Relaxed point defects in ScSbSi2Se6 (R3)

Each is one defect in a periodic cell, named by the atoms that it adds and removes. Nearby atoms may have rearranged, and its site needn't be the most stable one. Unless it was free, the lattice is the bulk crystal's, which may come from another functional.

Sb in place of one Si atom (Sb6Sc5Se30Si9, charge -1), loosely relaxed in r2SCAN+rVV10:
50
Lattice="0 -7.6391 -6.7085 9.9235 -5.7293 0 -3.3078 -9.5488 6.7085" pbc="T T T"
Sc 3.386 -9.563 -6.679
Se 2.677 -7.656 -4.982
Se 5.497 -13.478 -4.934
Se 2.341 -11.4 -4.92
Se 8.699 -10.992 -4.931
Se 5.526 -9.445 -4.902
Sb 0.019 -7.623 -4.69
Se 1.21 -13.249 -1.897
Se 4.429 -11.556 -1.855
Se 7.682 -17.33 -1.837
Se 4.308 -15.254 -1.826
Se 7.823 -13.243 -1.839
Se 0.949 -9.501 -1.812
Se 4.547 -7.556 -1.762
Se 1.139 -5.912 -1.813
Se 7.639 -9.466 -1.737
Si 3.301 -17.201 -1.167
Si -0.038 -11.478 -1.22
Si 6.62 -11.425 -1.177
Si 3.324 -5.721 -1.167
Sc 3.299 -13.362 -0.113
Sb 3.3 -9.552 -0.067
Sb 3.325 -20.968 0.03
Sc 6.601 -19.056 0.001
Sb 0.046 -15.284 -0.023
Sb 6.604 -15.266 -0.046
Sc -0.004 -7.649 -0.043
Sc 6.587 -7.705 0.088
Sb -0.039 -3.847 0.077
Si -0.017 -11.478 1.047
Si 3.338 -17.135 1.099
Si 6.572 -11.5 1.087
Si 3.314 -5.718 1.1
Se 5.549 -17.141 1.714
Se 2.384 -15.157 1.734
Se 5.383 -13.343 1.709
Se 2.185 -11.577 1.659
Se -1.005 -9.528 1.73
Se 2.117 -7.578 1.732
Se -1.184 -13.308 1.754
Se 5.463 -9.605 1.763
Se 8.535 -8.055 1.811
Se -1.181 -5.967 1.761
Se 0.982 -13.321 4.888
Se 4.486 -11.41 4.912
Se 1.109 -9.684 4.887
Se 4.493 -15.421 5.195
Se -2.161 -11.35 5.217
Se -2.353 -7.701 5.167
Si 6.606 -15.3 6.112

Sb in place of one Si atom (Sb6Sc5Se30Si9, charge +2, atomic moments summing to 0.7 μB), loosely relaxed in r2SCAN+rVV10:
50
Lattice="0 -7.6391 -6.7085 9.9235 -5.7293 0 -3.3078 -9.5488 6.7085" pbc="T T T"
Sb 6.626 -11.417 -6.573
Se 1.766 -7.75 -5.689
Se 5.287 -9.386 -4.957
Se 5.523 -13.449 -4.865
Se 2.359 -11.352 -4.941
Se 8.726 -11.133 -4.859
Se 8.585 -15.547 -4.751
Sb -0.221 -7.596 -3.789
Se 4.364 -15.249 -1.754
Se 1.217 -13.229 -1.827
Se 4.423 -11.508 -1.767
Se 7.67 -17.291 -1.75
Se 7.792 -13.277 -1.681
Se 1.003 -9.492 -1.695
Se 7.671 -9.441 -1.69
Se 4.57 -7.609 -1.707
Se 1.143 -5.855 -1.65
Si 3.307 -17.204 -1.193
Si -0.059 -11.445 -1.128
Si 6.616 -11.367 -1.123
Si 3.391 -5.761 -1.103
Sb 0.093 -15.157 -0.19
Sc 6.622 -19.127 -0.027
Sc 3.341 -13.372 -0.013
Sb 6.531 -15.35 0.12
Sb 3.36 -9.564 0.086
Sc 6.639 -7.64 0.138
Sb 0.024 -3.787 0.111
Sc 0.008 -7.672 0.172
Si 3.235 -17.149 1.066
Si -0.004 -11.471 1.145
Si 6.597 -11.499 1.148
Si 3.332 -5.703 1.174
Se 5.46 -17.255 1.732
Se 2.301 -15.182 1.736
Se -1.157 -13.375 1.714
Se 2.201 -11.588 1.742
Se 5.394 -13.328 1.817
Se 5.53 -9.556 1.811
Se -1.138 -5.842 1.816
Se -1.02 -9.559 1.867
Se 2.164 -7.552 1.858
Se -2.131 -11.501 4.848
Se 1.134 -9.666 4.791
Se 1.105 -13.425 4.864
Se -2.258 -7.589 4.912
Se 4.49 -11.446 4.955
Se 4.754 -15.382 5.427
Si -2.901 -9.586 5.805
Sc 0.065 -11.552 6.493

Sb in place of one Se atom (Sb6Sc5Se29Si10, charge +1), relaxed in r2SCAN+rVV10:
50
Lattice="0 -7.6391 -6.7085 9.9235 -5.7293 0 -3.3078 -9.5488 6.7085" pbc="T T T"
Sb 6.639 -11.472 -6.699
Sc 3.384 -9.603 -6.648
Si 0.021 -7.679 -5.718
Se 8.762 -15.235 -4.995
Se 8.955 -11.469 -4.978
Se 2.19 -7.766 -4.996
Se 5.507 -13.472 -4.947
Se 2.24 -11.445 -4.913
Se 5.46 -9.494 -4.854
Se 4.467 -7.591 -1.756
Se 7.722 -17.283 -1.743
Se 4.329 -15.218 -1.721
Se 1.207 -13.283 -1.728
Se 7.833 -13.304 -1.728
Se 4.413 -11.581 -1.748
Se 1.002 -9.502 -1.701
Se 7.641 -9.539 -1.748
Se 1.087 -5.853 -1.73
Si 3.319 -17.171 -1.084
Si -0.008 -11.458 -1.079
Si 6.607 -11.481 -1.111
Si 3.309 -5.738 -1.093
Sb 0.008 -3.813 -0.086
Sc 6.617 -19.078 0.02
Sb 0.018 -15.301 0.016
Sb 6.608 -15.265 0.033
Sc 3.309 -13.363 0.042
Sc 6.598 -7.63 -0.003
Sb 3.314 -9.553 0.062
Sc 0.014 -7.673 0.057
Si 3.286 -17.175 1.182
Si 0.008 -11.458 1.187
Si 6.62 -11.417 1.155
Si 3.291 -5.741 1.169
Se -1.065 -5.724 1.729
Se 5.491 -17.273 1.771
Se 2.28 -15.213 1.811
Se 5.466 -13.277 1.822
Se 2.205 -11.565 1.814
Se 5.631 -9.463 1.809
Se 2.123 -7.598 1.834
Se -1.192 -13.292 1.858
Se -1.013 -9.515 1.873
Sb -2.09 -11.572 4.673
Se 4.333 -15.317 4.921
Se -2.29 -7.498 4.941
Se 1.05 -13.359 4.974
Se 4.499 -11.373 4.972
Se 1.102 -9.666 4.999
Si 6.591 -15.209 5.39

Sb in place of one Se atom (Sb6Sc5Se29Si10, charge +3), relaxed in r2SCAN+rVV10:
50
Lattice="0 -7.6391 -6.7085 9.9235 -5.7293 0 -3.3078 -9.5488 6.7085" pbc="T T T"
Sb 6.684 -11.477 -6.66
Sc 3.38 -9.553 -6.646
Si 0.169 -7.759 -5.241
Se 5.431 -13.456 -4.947
Se 2.332 -11.405 -4.887
Se 5.551 -9.482 -4.917
Se 2.415 -7.811 -4.868
Se 8.755 -15.325 -4.791
Sb 9.37 -11.461 -3.742
Se 7.869 -12.979 -2.192
Se 7.688 -17.168 -2.007
Se 1.116 -13.309 -1.85
Se 4.29 -15.254 -1.831
Se 4.358 -11.525 -1.845
Se 0.979 -9.492 -1.763
Se 4.574 -7.626 -1.777
Se 7.613 -9.364 -1.668
Se 1.179 -5.853 -1.658
Si 3.253 -17.212 -1.236
Si -0.064 -11.45 -1.218
Si 6.552 -11.317 -1.211
Si 3.482 -5.795 -1.121
Sc 6.705 -18.885 -0.362
Sb 0.028 -15.297 -0.077
Sc 3.244 -13.372 -0.101
Sb 6.492 -15.217 0.002
Sb 3.272 -9.613 0.007
Sc -0.035 -7.751 0.069
Sc 6.578 -7.643 0.107
Sb -0.024 -3.747 0.202
Si 3.286 -17.143 1.029
Si -0.102 -11.466 1.054
Si 6.577 -11.524 1.064
Si 3.219 -5.756 1.147
Se 5.569 -17.181 1.569
Se -1.31 -13.362 1.631
Se 2.303 -15.207 1.721
Se 5.326 -13.338 1.731
Se 2.1 -11.613 1.68
Se -1.179 -5.948 1.741
Se -1.096 -9.561 1.814
Se 5.57 -9.587 1.775
Se 2.052 -7.613 1.785
Se 4.424 -11.446 4.866
Se 1.052 -9.708 4.863
Se -2.347 -7.638 4.986
Se 4.44 -15.416 5.074
Se 1.28 -13.355 5.061
Se -2.158 -11.351 5.174
Si 6.581 -15.222 5.863

Sb in place of one Se atom (Sb6Sc5Se29Si10, charge -1), loosely relaxed in r2SCAN+rVV10:
50
Lattice="0 -7.6391 -6.7085 9.9235 -5.7293 0 -3.3078 -9.5488 6.7085" pbc="T T T"
Sb 6.748 -11.426 -6.513
Si 0.013 -7.666 -5.469
Se 2.263 -7.826 -4.978
Se 8.768 -15.322 -4.925
Se 5.47 -13.497 -4.912
Se 2.313 -11.411 -4.935
Se 5.415 -9.436 -4.89
Sb 8.866 -11.29 -4.589
Se 7.725 -17.277 -1.793
Se 4.392 -11.577 -1.769
Se 1.08 -5.928 -1.792
Se 4.296 -15.221 -1.734
Se 1.175 -13.305 -1.748
Se 7.773 -13.293 -1.748
Se 0.996 -9.508 -1.747
Se 7.569 -9.467 -1.679
Se 4.507 -7.566 -1.736
Si 3.284 -5.705 -1.173
Si 3.286 -17.178 -1.109
Si -0.015 -11.461 -1.123
Si 6.582 -11.448 -1.107
Sc 6.59 -19.051 0.002
Sb -0.047 -15.298 0.049
Sb 6.605 -15.257 0.029
Sc 3.283 -13.367 0.014
Sb 3.303 -9.518 0.01
Sc -0.022 -7.651 -0.001
Sb 0.003 -3.81 0.012
Sc 6.604 -7.616 0.063
Si -0.006 -11.452 1.14
Si 3.299 -5.726 1.091
Si 3.283 -17.148 1.155
Si 6.599 -11.458 1.155
Se 5.483 -17.236 1.774
Se 2.295 -15.192 1.808
Se -1.212 -13.289 1.778
Se 5.412 -13.307 1.802
Se 2.192 -11.554 1.76
Se -1.005 -9.494 1.801
Se 5.595 -9.506 1.81
Se 2.108 -7.57 1.768
Se -1.126 -5.856 1.764
Se 0.895 -13.334 4.844
Se 1.095 -9.657 4.93
Se 4.403 -15.371 5.027
Se -2.142 -11.39 4.973
Se 4.487 -11.37 4.972
Se -2.323 -7.616 5.01
Si 6.592 -15.291 5.684
Sc 0.041 -11.529 6.649

Sb in place of one Se atom (Sb6Sc5Se29Si10, charge -3), relaxed in r2SCAN+rVV10:
50
Lattice="0 -7.6391 -6.7085 9.9235 -5.7293 0 -3.3078 -9.5488 6.7085" pbc="T T T"
Sc 3.329 -9.621 -6.658
Sb 6.731 -11.42 -6.411
Si -0.008 -7.693 -5.403
Se 8.755 -15.359 -4.888
Se 5.465 -13.52 -4.884
Se 2.343 -11.418 -4.866
Se 2.226 -7.857 -4.882
Se 5.384 -9.397 -4.791
Sb 8.864 -11.318 -4.49
Si 6.609 -11.452 -1.874
Se 7.723 -17.393 -1.761
Se 1.011 -9.604 -1.775
Se 1.093 -5.925 -1.808
Se 4.301 -15.244 -1.716
Se 7.853 -13.609 -1.715
Se 1.076 -13.422 -1.697
Se 4.122 -11.555 -1.694
Se 7.765 -9.233 -1.661
Se 4.502 -7.555 -1.715
Si -0.026 -11.513 -1.102
Si 3.279 -5.709 -1.115
Si 3.297 -17.166 -1.007
Sc -0.017 -7.698 -0.074
Sb 6.664 -15.261 0.008
Sc 3.287 -13.352 -0.014
Sb 3.295 -9.587 0.008
Sc 6.645 -7.603 0.011
Sb -0.042 -3.778 -0.018
Sc 6.57 -19.025 0.116
Sb -0.061 -15.286 0.138
Si 6.606 -11.446 0.511
Si 0.019 -11.436 1.166
Si 3.278 -5.735 1.151
Si 3.285 -17.126 1.259
Se -1.206 -5.841 1.494
Se 5.507 -13.22 1.565
Se 5.64 -9.598 1.566
Se -1.204 -13.251 1.847
Se 2.201 -11.561 1.826
Se -0.97 -9.474 1.818
Se 2.075 -7.551 1.806
Se 5.462 -17.231 1.887
Se 2.293 -15.163 1.872
Se 0.888 -13.317 4.935
Se -2.089 -11.281 5.007
Se 1.104 -9.659 5.044
Se 4.415 -15.205 5.071
Se 4.487 -11.354 5.058
Se -2.331 -7.554 5.097
Si 6.602 -15.239 5.746

Sb in place of one Se atom (Sb6Sc5Se29Si10, charge +2, atomic moments summing to 0.6 μB), loosely relaxed in r2SCAN+rVV10:
50
Lattice="0 -7.6391 -6.7085 9.9235 -5.7293 0 -3.3078 -9.5488 6.7085" pbc="T T T"
Sc 3.371 -9.574 -6.668
Sb 6.69 -11.494 -6.447
Si 0.132 -7.784 -5.298
Se 5.479 -13.471 -4.868
Se 2.326 -11.402 -4.879
Se 5.523 -9.435 -4.865
Se 2.377 -7.805 -4.877
Se 8.792 -15.381 -4.837
Sb 8.956 -11.505 -4.091
Se 7.865 -13.008 -2.148
Se 7.704 -17.165 -1.984
Se 4.288 -15.257 -1.817
Se 1.126 -13.314 -1.838
Se 4.364 -11.524 -1.836
Se 1.007 -9.492 -1.787
Se 7.619 -9.379 -1.681
Se 4.562 -7.603 -1.7
Se 1.2 -5.855 -1.74
Si 3.265 -17.221 -1.21
Si -0.034 -11.444 -1.216
Si 6.554 -11.329 -1.207
Si 3.415 -5.745 -1.086
Sc 6.709 -18.892 -0.335
Sc 3.248 -13.365 -0.084
Sb 0.012 -15.306 -0.034
Sb 6.515 -15.221 -0.014
Sb 3.287 -9.561 0.01
Sc 0.036 -7.671 -0.02
Sc 6.613 -7.652 0.122
Sb 0.038 -3.83 0.097
Si 3.298 -17.127 1.055
Si -0.092 -11.465 1.051
Si 6.59 -11.518 1.067
Si 3.271 -5.738 1.168
Se 5.584 -17.174 1.587
Se -1.311 -13.342 1.649
Se 2.313 -15.197 1.749
Se 5.348 -13.332 1.736
Se 2.097 -11.618 1.693
Se -1.074 -9.524 1.743
Se -1.157 -5.944 1.715
Se 5.578 -9.587 1.786
Se 2.082 -7.602 1.789
Se 4.436 -11.462 4.938
Se 1.065 -9.701 4.884
Se -2.333 -7.645 5.002
Se 4.422 -15.373 5.13
Se 1.205 -13.362 5.067
Se -2.132 -11.369 5.105
Si 6.594 -15.264 5.827

Si in place of one Sc atom (Sb5Sc4Se30Si11, charge -3), loosely relaxed in r2SCAN+rVV10:
50
Lattice="0 -7.6391 -6.7085 9.9235 -5.7293 0 -3.3078 -9.5488 6.7085" pbc="T T T"
Si 0.014 -7.635 -6.182
Se 2.127 -7.742 -5.2
Se 8.828 -15.125 -5.126
Se 8.982 -11.494 -5.15
Se 5.528 -13.471 -4.86
Se 2.359 -11.389 -4.875
Se 5.396 -9.454 -4.878
Se 1.104 -5.913 -1.754
Se 7.735 -17.133 -1.716
Se 4.302 -15.219 -1.683
Se 7.779 -13.281 -1.722
Se 1.238 -13.191 -1.702
Se 4.416 -11.572 -1.652
Se 1.036 -9.472 -1.714
Se 7.639 -9.525 -1.691
Se 4.398 -7.666 -1.684
Si 3.292 -17.184 -1.085
Si 0.014 -11.379 -1.052
Si 3.27 -5.772 -1.068
Si 6.62 -11.456 -1.018
Sc 6.661 -19.084 -0.045
Sb -0.034 -15.22 -0.004
Si -0.005 -7.59 0.048
Sc 6.615 -7.635 0.014
Sb 6.616 -3.885 0.034
Sb 6.678 -15.23 0.129
Sc 3.309 -13.377 0.098
Sb 3.246 -9.505 0.115
Sb 0.061 -3.861 0.065
Si 3.301 -17.195 1.181
Si -0.037 -11.46 1.216
Si 3.322 -5.734 1.203
Si 6.632 -11.417 1.251
Se 5.506 -17.326 1.781
Se -1.198 -13.357 1.813
Se 2.156 -11.604 1.847
Se 2.363 -15.233 1.855
Se 5.393 -13.246 1.884
Se -1.048 -9.569 1.95
Se 5.607 -9.457 1.855
Se 2.145 -7.542 1.901
Se -1.144 -5.8 1.919
Si 6.617 -15.302 4.863
Se 1.112 -9.68 4.922
Se 4.136 -15.382 5.033
Se 1.024 -13.424 4.955
Se -2.056 -11.702 5.02
Se 4.494 -11.374 4.968
Se -2.103 -7.352 5.013
Sc 0 -11.511 6.646

Si in place of one Sb atom (Sb4Sc5Se30Si11, charge +1), relaxed in r2SCAN+rVV10:
50
Lattice="0 -7.6391 -6.7085 9.9235 -5.7293 0 -3.3078 -9.5488 6.7085" pbc="T T T"
Sb 6.611 -11.455 -6.661
Sc 3.309 -9.563 -6.692
Si 0.047 -7.565 -5.568
Se 2.33 -7.473 -5.108
Se 8.841 -15.172 -4.903
Se 5.515 -13.472 -4.933
Se 2.291 -11.392 -4.899
Se 8.917 -11.368 -4.914
Se 5.407 -9.5 -4.897
Se 7.69 -17.314 -1.779
Se 7.812 -13.305 -1.755
Se 4.382 -11.584 -1.76
Se 1.112 -5.892 -1.754
Se 4.313 -15.209 -1.748
Se 1.03 -9.614 -1.748
Se 7.613 -9.514 -1.741
Se 4.546 -7.537 -1.732
Se 1.028 -13.552 -1.602
Si 3.252 -17.122 -1.115
Si -0.038 -11.541 -1.123
Si 6.597 -11.47 -1.121
Si 3.311 -5.713 -1.112
Sc 6.569 -19.07 0.008
Si -0.02 -15.268 0.006
Sb 6.617 -15.27 -0.002
Sc 3.317 -13.371 0.026
Sb 3.341 -9.536 0.035
Sc 0.014 -7.707 0.013
Sc 6.67 -7.623 0.022
Sb 0.004 -3.854 0.022
Si 3.222 -17.179 1.142
Si 0.024 -11.529 1.133
Si 6.608 -11.469 1.143
Si 3.309 -5.713 1.153
Se 2.012 -15.244 1.634
Se -1.053 -13.542 1.624
Se 5.438 -17.248 1.766
Se 5.417 -13.327 1.801
Se 2.215 -11.559 1.773
Se -1.014 -9.601 1.805
Se 5.659 -9.485 1.797
Se 2.125 -7.569 1.801
Se -1.115 -5.897 1.757
Se 4.483 -15.34 4.951
Se 1.013 -13.297 4.964
Se -2.104 -11.421 4.963
Se 4.421 -11.352 4.95
Se 0.972 -9.411 5.094
Se -2.046 -7.607 5.115
Si 6.681 -15.276 5.596

Si in place of one Sb atom (Sb4Sc5Se30Si11, charge -1), relaxed in r2SCAN+rVV10:
50
Lattice="0 -7.6391 -6.7085 9.9235 -5.7293 0 -3.3078 -9.5488 6.7085" pbc="T T T"
Si 0.036 -7.627 -5.567
Se 2.238 -7.674 -5.003
Se 8.756 -15.212 -4.916
Se 5.503 -13.477 -4.943
Se 2.311 -11.392 -4.91
Se 8.925 -11.411 -4.915
Se 5.446 -9.483 -4.911
Se 7.724 -17.304 -1.764
Se 4.394 -11.587 -1.764
Se 1.106 -5.858 -1.763
Se 4.316 -15.252 -1.742
Se 1.145 -13.367 -1.693
Se 7.805 -13.295 -1.746
Se 1.006 -9.52 -1.738
Se 7.607 -9.51 -1.733
Se 4.509 -7.555 -1.746
Si 3.273 -17.194 -1.115
Si 0.004 -11.492 -1.111
Si 6.592 -11.465 -1.111
Si 3.306 -5.716 -1.121
Sb 3.321 -20.986 0.014
Sc 0.013 -19.057 0.011
Sc 6.659 -19.126 0.009
Si -0.001 -15.277 0.022
Sb 6.608 -15.297 0.033
Sc 3.265 -13.407 0.012
Sb 3.298 -9.555 0.022
Sc 0 -7.661 0.016
Sc 6.63 -7.637 0.019
Sb 0.013 -3.808 0.024
Si 3.295 -17.16 1.143
Si -0.018 -11.485 1.147
Si 3.303 -5.713 1.141
Si 6.604 -11.47 1.151
Se 2.237 -15.232 1.742
Se -1.145 -13.369 1.744
Se 5.508 -17.297 1.759
Se 5.41 -13.314 1.797
Se 2.194 -11.559 1.759
Se -0.997 -9.507 1.801
Se 5.622 -9.501 1.796
Se 2.116 -7.564 1.796
Se -1.117 -5.855 1.764
Se 4.418 -15.396 4.951
Se 1.001 -13.311 4.96
Se -2.125 -11.391 4.963
Se 4.497 -11.392 4.964
Se 1.074 -9.612 4.99
Se -2.23 -7.607 5.015
Si 6.626 -15.255 5.594

Si in place of one Se atom (Sb5Sc5Se29Si11, charge +2), relaxed in r2SCAN+rVV10:
50
Lattice="0 -7.6391 -6.7085 9.9235 -5.7293 0 -3.3078 -9.5488 6.7085" pbc="T T T"
Sb 6.625 -11.465 -6.646
Sc 3.36 -9.537 -6.612
Si 0.096 -7.728 -5.089
Se 5.39 -13.486 -4.969
Se 2.298 -11.421 -4.908
Se 5.527 -9.448 -4.882
Se 8.731 -15.393 -4.827
Se 2.38 -7.802 -4.847
Si 9.355 -11.602 -3.729
Se 7.92 -12.925 -2.306
Se 7.65 -17.284 -1.884
Se 4.372 -11.532 -1.888
Se 4.29 -15.262 -1.819
Se 1.113 -13.334 -1.828
Se 0.942 -9.527 -1.815
Se 4.567 -7.579 -1.819
Se 1.118 -5.875 -1.794
Se 7.621 -9.333 -1.747
Si 6.583 -11.301 -1.298
Si 3.255 -17.201 -1.177
Si -0.069 -11.483 -1.196
Si 3.4 -5.774 -1.183
Sc 6.677 -18.947 -0.125
Sc 3.267 -13.359 -0.105
Sb 3.278 -9.587 -0.063
Sb 0.009 -15.283 0.021
Sb 6.524 -15.247 -0.004
Sc -0.045 -7.715 -0.048
Sc 6.575 -7.638 0.062
Sb -0.041 -3.75 0.123
Si 6.581 -11.506 0.981
Si 3.287 -17.116 1.086
Si -0.059 -11.447 1.072
Si 3.196 -5.756 1.089
Se 5.563 -17.127 1.656
Se 5.354 -13.307 1.697
Se 2.152 -11.564 1.666
Se 5.553 -9.585 1.708
Se 2.025 -7.615 1.712
Se -1.186 -5.943 1.677
Se 2.326 -15.164 1.761
Se -1.246 -13.303 1.753
Se -1.062 -9.521 1.774
Se 1.052 -9.682 4.924
Se 4.447 -11.426 4.95
Se 4.449 -15.382 5.106
Se 1.224 -13.323 5.053
Se -2.369 -7.618 5.118
Se -2.167 -11.288 5.21
Si 6.561 -15.206 6.002

Si in place of one Se atom (Sb5Sc5Se29Si11, charge +4), loosely relaxed in r2SCAN+rVV10:
50
Lattice="0 -7.6391 -6.7085 9.9235 -5.7293 0 -3.3078 -9.5488 6.7085" pbc="T T T"
Sc 3.518 -9.709 -6.332
Si 0.066 -7.835 -5.959
Se 8.815 -15.347 -5.173
Se 9.032 -11.626 -5.156
Se 5.544 -13.49 -4.982
Se 2.162 -7.859 -5.035
Se 2.191 -11.524 -4.881
Se 5.577 -9.602 -4.691
Se 1.1 -5.945 -1.855
Se 7.795 -13.394 -1.758
Se 7.619 -9.621 -1.833
Se 4.44 -7.602 -1.755
Se 7.755 -17.33 -1.683
Se 4.355 -11.623 -1.746
Se 4.311 -15.192 -1.615
Se 1.208 -13.331 -1.604
Se 0.996 -9.597 -1.629
Si 6.544 -11.545 -1.148
Si 3.278 -5.734 -1.102
Si 3.38 -17.135 -0.895
Si -0.017 -11.523 -0.936
Sb 0.005 -3.843 -0.343
Sc 6.594 -7.662 -0.06
Sc 6.69 -19.204 -0.026
Sb 6.685 -15.15 -0.015
Sc 0.079 -7.635 0.02
Sb 6.65 -3.893 -0.025
Sb 0.034 -15.334 0.102
Sc 3.309 -13.322 0.148
Sb 3.307 -9.541 0.098
Si 6.667 -11.362 1.109
Si 3.306 -5.769 1.174
Si 3.216 -17.171 1.395
Si 0.01 -11.299 1.369
Se -0.972 -5.564 1.574
Se 5.548 -17.34 1.836
Se 5.546 -13.248 1.817
Se 5.644 -9.441 1.79
Se 2.149 -7.625 1.847
Se -1.003 -9.315 1.878
Se 2.214 -15.21 1.961
Se 2.213 -11.485 1.952
Se -1.387 -12.908 2.374
Si -2.93 -11.56 3.705
Se 4.319 -15.348 4.776
Se -2.189 -7.601 4.801
Se 0.895 -13.249 5.045
Si 6.59 -15.271 5.133
Se 4.518 -11.322 5.057
Se 1.092 -9.586 5.241

Si in place of one Se atom (Sb5Sc5Se29Si11, charge -2), relaxed in r2SCAN+rVV10:
50
Lattice="0 -7.6391 -6.7085 9.9235 -5.7293 0 -3.3078 -9.5488 6.7085" pbc="T T T"
Si -0.005 -7.644 -5.64
Se 8.781 -15.237 -4.952
Se 2.196 -7.735 -4.968
Se 5.514 -13.507 -4.948
Se 2.339 -11.396 -4.925
Se 8.926 -11.413 -4.928
Se 5.409 -9.464 -4.906
Se 1.175 -13.271 -1.76
Se 7.536 -9.502 -1.788
Se 1.144 -5.911 -1.807
Se 7.701 -17.296 -1.744
Se 4.304 -15.229 -1.726
Se 7.8 -13.28 -1.727
Se 4.395 -11.595 -1.714
Se 0.971 -9.481 -1.681
Se 4.497 -7.622 -1.715
Si 3.278 -17.19 -1.115
Si -0.024 -11.453 -1.098
Si 6.606 -11.441 -1.07
Si 3.304 -5.767 -1.122
Sb 0.191 -3.554 -0.263
Sc 6.606 -19.122 0.024
Sb -0.092 -15.307 -0.011
Sc 3.266 -13.393 0.026
Sc 6.65 -7.68 0.015
Sb 6.625 -3.867 0.012
Sc 3.275 -1.951 -0.035
Sb 6.599 -15.266 0.056
Sb 3.309 -9.553 0.051
Sc -0.03 -7.553 0.078
Si 3.27 -17.191 1.147
Si 3.309 -5.712 1.141
Si -0.038 -11.469 1.166
Si 6.645 -11.488 1.194
Se 5.481 -17.296 1.749
Se 2.284 -15.232 1.792
Se -1.226 -13.313 1.826
Se 5.365 -13.315 1.794
Se 2.164 -11.589 1.783
Se -1.001 -9.494 1.812
Se 5.618 -9.518 1.816
Se 2.131 -7.561 1.821
Se -1.163 -5.932 1.883
Si -1.998 -11.482 4.765
Se 1.093 -9.693 4.91
Se 4.391 -15.392 5.005
Se 1.051 -13.395 4.955
Se 4.492 -11.39 4.966
Se -2.343 -7.598 5.007
Si 6.696 -15.442 5.518

Si in place of one Se atom (Sb5Sc5Se29Si11, charge -4), relaxed in r2SCAN+rVV10:
50
Lattice="0 -7.6391 -6.7085 9.9235 -5.7293 0 -3.3078 -9.5488 6.7085" pbc="T T T"
Sc 3.346 -9.614 -6.64
Sb 6.903 -11.444 -6.254
Si -0.09 -7.489 -5.415
Se 8.768 -15.274 -4.935
Se 2.381 -11.415 -4.851
Se 2.174 -7.808 -4.906
Se 5.464 -13.603 -4.831
Se 5.388 -9.372 -4.753
Si 8.876 -11.301 -4.599
Si 6.692 -11.444 -1.946
Se 7.891 -13.617 -1.757
Se 1.012 -9.598 -1.79
Se 1.089 -5.933 -1.8
Se 7.723 -17.423 -1.74
Se 4.298 -15.248 -1.729
Se 1.083 -13.414 -1.712
Se 4.149 -11.545 -1.711
Se 7.807 -9.205 -1.697
Se 4.501 -7.536 -1.721
Si -0.023 -11.514 -1.122
Si 3.264 -5.697 -1.097
Si 3.307 -17.176 -0.998
Sc -0.007 -7.692 -0.081
Sb 6.668 -15.28 -0.033
Sc 3.295 -13.342 -0.043
Sb 3.314 -9.597 -0.031
Sc 6.659 -7.585 -0.008
Sb -0.045 -3.739 -0.012
Sb -0.086 -15.313 0.138
Sc 6.517 -19.121 0.179
Si 6.631 -11.461 0.455
Si 0 -11.473 1.148
Si 3.304 -5.745 1.171
Si 3.288 -17.125 1.268
Se 5.521 -13.22 1.528
Se 5.664 -9.62 1.52
Se -1.204 -5.839 1.489
Se 2.308 -15.146 1.847
Se 2.188 -11.566 1.792
Se -0.975 -9.505 1.791
Se 2.065 -7.552 1.795
Se 5.469 -17.218 1.88
Se -1.219 -13.286 1.858
Se 0.868 -13.31 4.956
Se -2.076 -11.284 5.016
Se 1.116 -9.665 5.047
Se 4.421 -15.186 5.053
Se 4.481 -11.362 5.072
Se -2.315 -7.562 5.067
Si 6.602 -15.234 5.736

Si in place of one Se atom (Sb5Sc5Se29Si11, charge +1, atomic moments summing to 0.5 μB), loosely relaxed in r2SCAN+rVV10:
50
Lattice="0 -7.6391 -6.7085 9.9235 -5.7293 0 -3.3078 -9.5488 6.7085" pbc="T T T"
Sc 3.365 -9.596 -6.643
Sb 6.732 -11.487 -6.266
Si 0.037 -7.743 -5.23
Se 8.748 -15.42 -4.892
Se 5.405 -13.546 -4.881
Se 2.28 -11.43 -4.904
Se 2.31 -7.822 -4.86
Se 5.499 -9.404 -4.777
Si 8.893 -11.634 -4.198
Se 7.889 -12.901 -2.374
Se 7.665 -17.291 -1.85
Se 4.351 -11.538 -1.889
Se 4.294 -15.287 -1.767
Se 1.125 -13.353 -1.797
Se 0.947 -9.542 -1.841
Se 7.618 -9.334 -1.78
Se 4.54 -7.545 -1.759
Se 1.151 -5.868 -1.84
Si 6.565 -11.302 -1.341
Si -0.047 -11.492 -1.176
Si 3.354 -5.693 -1.164
Si 3.284 -17.232 -1.093
Sc 6.687 -18.955 -0.067
Sc 3.269 -13.36 -0.07
Sb 3.286 -9.537 -0.074
Sc 0.007 -7.659 -0.14
Sb 6.557 -15.245 0.001
Sc 6.597 -7.623 0.041
Sb 0.016 -3.806 0.01
Sb 0.003 -15.313 0.079
Si 6.604 -11.496 0.941
Si -0.036 -11.447 1.09
Si 3.227 -5.748 1.092
Si 3.307 -17.102 1.168
Se -1.158 -5.929 1.62
Se 5.597 -17.1 1.704
Se 5.387 -13.284 1.699
Se 2.167 -11.559 1.69
Se 5.573 -9.584 1.683
Se -1.027 -9.491 1.736
Se 2.034 -7.616 1.699
Se 2.342 -15.151 1.824
Se -1.229 -13.292 1.786
Se 1.116 -13.311 5.035
Se 1.092 -9.69 4.978
Se 4.421 -15.301 5.149
Se 4.475 -11.467 5.096
Se -2.122 -11.309 5.116
Se -2.324 -7.61 5.133
Si 6.578 -15.248 5.894
